Relaxed crystal structures

Ni5Mn2O8 (Immm), relaxed in r2SCAN+U:
{"group": "Immm", "cell": {"a": 6.011, "b": 5.89, "c": 8.397}, "sites": [["Mn", "2a", 0, 0, 0], ["Mn", "2b", 0, 0.5, 0.5], ["Ni", "2d", 0.5, 0, 0.5], ["Ni", "8k", 0.25, 0.25, 0.25], ["O", "4j", 0.5, 0, 0.2548], ["O", "8n", 0.2225, 0.2305, 0], ["O", "4i", 0, 0, 0.2282]]}

Mn9O10 (C2/m), relaxed in r2SCAN+U:
{"group": "C2/m", "cell": {"a": 5.437, "b": 15.367, "c": 5.427, "beta": 110.95}, "sites": [["Mn", "2a", 0, 0, 0], ["Mn", "4g", 0, 0.2021, 0], ["Mn", "4g", 0, 0.4023, 0], ["Mn", "4h", 0, 0.0992, 0.5], ["Mn", "4h", 0, 0.3078, 0.5], ["O", "4i", 0.2138, 0, 0.7848], ["O", "8j", 0.2282, 0.1061, 0.2317], ["O", "8j", 0.2585, 0.2016, 0.7494]]}
